Relaxed surfaces of HfZrC (Imma)

Miller indices refer to the conventional cell with roughly a = 6.6 Å, b = 6.6 Å, c = 9.3 Å. A slab's termination, or an adsorbate's site, needn't be the most stable one. Unless it was free, the lattice is the bulk crystal's, which may come from another functional.

A (001) slab (8 C, 8 Hf and 8 Zr atoms), relaxed in r2SCAN with the first 12 atoms held:
24
Lattice="6.5784 0 0 0 6.619 0 0 0 22.1208" pbc="T T F"
C 0 0.02 6.246
C 0 3.29 6.246
Zr 1.535 1.655 6.423
Zr 5.044 1.655 6.423
Zr 1.56 4.964 6.363
Zr 5.019 4.964 6.363
Hf 0 3.406 8.538
Hf 0 6.522 8.538
C 1.645 4.964 8.619
C 4.934 4.964 8.619
Hf 3.289 3.406 8.7
Hf 3.289 6.522 8.7
C 3.289 0.011 10.947
C 3.289 3.299 10.947
Zr 1.721 4.964 10.939
Zr 4.857 4.964 10.939
Zr 1.692 1.655 10.97
Zr 4.887 1.655 10.97
Hf 3.289 0.116 13.161
Hf 0 0.153 13.176
Hf 0 3.157 13.176
Hf 3.289 3.193 13.161
C 1.631 1.655 13.367
C 4.948 1.655 13.367

A (001) slab (8 C, 8 Hf and 8 Zr atoms), relaxed in r2SCAN with the first 12 atoms held:
24
Lattice="6.5784 0 0 0 6.619 0 0 0 22.1208" pbc="T T F"
C 1.63 1.655 6.246
C 4.948 1.655 6.246
Hf 0 0.153 6.441
Hf 0 3.157 6.441
Hf 3.289 0.113 6.45
Hf 3.289 3.196 6.45
Zr 1.71 1.655 8.632
Zr 4.869 1.655 8.632
C 3.289 0 8.666
C 3.289 3.309 8.666
Zr 1.71 4.964 8.7
Zr 4.869 4.964 8.7
Hf 3.289 3.413 10.943
Hf 3.289 6.516 10.943
C 1.635 4.964 10.987
C 4.943 4.964 10.987
Hf 0 3.394 11.05
Hf 0 6.534 11.05
Zr 1.535 1.655 13.183
Zr 5.044 1.655 13.183
Zr 1.556 4.964 13.24
Zr 5.022 4.964 13.24
C 0 0.02 13.352
C 0 3.289 13.352

A (001) slab with CO added as an adsorbate (9 C, 8 Hf, 1 O and 8 Zr atoms), relaxed in r2SCAN with the first 12 atoms held:
26
Lattice="6.5784 0 0 0 6.619 0 0 0 22.1208" pbc="T T F"
C 0 0.02 6.246
C 0 3.29 6.246
Zr 1.535 1.655 6.423
Zr 5.044 1.655 6.423
Zr 1.56 4.964 6.363
Zr 5.019 4.964 6.363
Hf 0 3.406 8.538
Hf 0 6.522 8.538
C 1.645 4.964 8.619
C 4.934 4.964 8.619
Hf 3.289 3.406 8.7
Hf 3.289 6.522 8.7
Zr 4.867 1.655 10.914
Zr 1.713 4.965 10.931
C 3.288 0 10.956
Zr 1.696 1.655 10.991
C 3.288 3.31 10.956
Zr 4.902 4.965 10.968
Hf 3.317 0.089 13.155
Hf 3.317 3.222 13.155
Hf 6.499 0.052 13.337
C 1.575 1.655 13.338
C 4.924 1.655 13.295
Hf 6.499 3.26 13.337
C 4.845 4.965 13.464
O 5.983 4.966 14.463

A (001) slab with CO added as an adsorbate (9 C, 8 Hf, 1 O and 8 Zr atoms), relaxed in r2SCAN with the first 12 atoms held:
26
Lattice="6.5784 0 0 0 6.619 0 0 0 22.1208" pbc="T T F"
C 1.63 1.655 6.246
C 4.948 1.655 6.246
Hf 0 0.153 6.441
Hf 0 3.157 6.441
Hf 3.289 0.113 6.45
Hf 3.289 3.196 6.45
Zr 1.71 1.655 8.632
Zr 4.869 1.655 8.632
C 3.289 0 8.666
C 3.289 3.309 8.666
Zr 1.71 4.964 8.7
Zr 4.869 4.964 8.7
Hf 3.289 3.408 10.93
Hf 0 3.387 11.048
C 1.647 4.959 10.989
C 4.932 4.959 10.989
Hf 0 6.509 10.984
Hf 3.29 6.545 10.981
Zr 1.574 4.979 13.212
Zr 5.008 4.979 13.212
Zr 1.61 1.578 13.306
Zr 4.974 1.578 13.309
C 0.002 3.234 13.297
C 0.002 6.611 13.273
C 3.291 6.55 13.445
O 3.29 0.996 14.471

A (110) slab (8 C, 8 Hf and 8 Zr atoms), relaxed in r2SCAN:
24
Lattice="6.6021 0 0 0.0068 6.6021 0 0 0 22.1353" pbc="T T F"
C 3.286 0.033 7.54
C 3.291 3.298 7.512
Hf 1.788 1.676 7.714
Zr 4.825 1.675 7.697
Zr 1.717 4.964 7.663
Hf 4.813 4.964 7.706
Zr 3.266 3.377 9.882
Hf 6.581 3.453 9.936
C 1.635 4.984 9.914
C 4.913 4.984 9.93
Hf 3.267 6.54 9.861
Zr 6.583 6.565 9.929
C 6.563 0.051 12.221
C 6.567 3.329 12.205
Zr 1.548 4.996 12.207
Hf 5.038 4.997 12.199
Hf 1.519 1.681 12.274
Zr 4.958 1.683 12.253
Hf 3.256 0.207 14.421
Zr 3.258 3.243 14.438
Hf 6.547 3.229 14.429
Zr 6.544 0.133 14.472
C 1.614 1.706 14.595
C 4.88 1.708 14.623

A (110) slab with CO added as an adsorbate (9 C, 8 Hf, 1 O and 8 Zr atoms), relaxed in r2SCAN with the first 12 atoms held:
26
Lattice="6.6021 0 0 0.0068 6.6021 0 0 0 22.1353" pbc="T T F"
C 3.286 0.033 6.29
C 3.291 3.298 6.262
Zr 4.825 1.675 6.447
Zr 1.717 4.964 6.413
Hf 1.788 1.676 6.464
Hf 4.813 4.964 6.456
Zr 3.266 3.377 8.632
Hf 3.267 6.54 8.611
Hf 6.581 3.453 8.686
C 1.635 4.984 8.664
C 4.913 4.984 8.68
Zr 6.583 6.565 8.679
Hf 5.037 4.994 10.941
C 6.56 0.041 10.976
Hf 1.503 1.68 10.964
Zr 4.96 1.684 11.021
C 6.569 3.339 10.964
Zr 1.586 4.999 10.987
Zr 6.569 0.11 13.207
Hf 6.602 3.255 13.167
Hf 3.178 0.102 13.301
C 1.606 1.696 13.271
C 4.844 1.695 13.341
Zr 3.205 3.314 13.364
C 1.547 4.977 13.477
O 2.651 5.056 14.483

A (110) slab with CO added as an adsorbate (9 C, 8 Hf, 1 O and 8 Zr atoms), relaxed in r2SCAN with the first 12 atoms held:
26
Lattice="6.6021 0 0 0.0068 6.6021 0 0 0 22.1353" pbc="T T F"
C 3.286 0.033 6.29
C 3.291 3.298 6.262
Zr 4.825 1.675 6.447
Zr 1.717 4.964 6.413
Hf 1.788 1.676 6.464
Hf 4.813 4.964 6.456
Zr 3.266 3.377 8.632
Hf 3.267 6.54 8.611
Hf 6.581 3.453 8.686
C 1.635 4.984 8.664
C 4.913 4.984 8.68
Zr 6.583 6.565 8.679
Zr 4.986 1.682 10.939
Zr 1.557 4.992 10.942
C 6.572 0.037 10.978
Hf 1.525 1.683 11.028
C 6.57 3.344 10.965
Hf 5.004 5.001 10.984
Zr 6.553 0.117 13.207
Hf 6.526 3.249 13.163
Hf 3.356 0.106 13.28
C 1.687 1.697 13.29
C 4.921 1.697 13.302
Zr 3.335 3.317 13.347
C 4.993 4.976 13.431
O 3.911 5.063 14.456
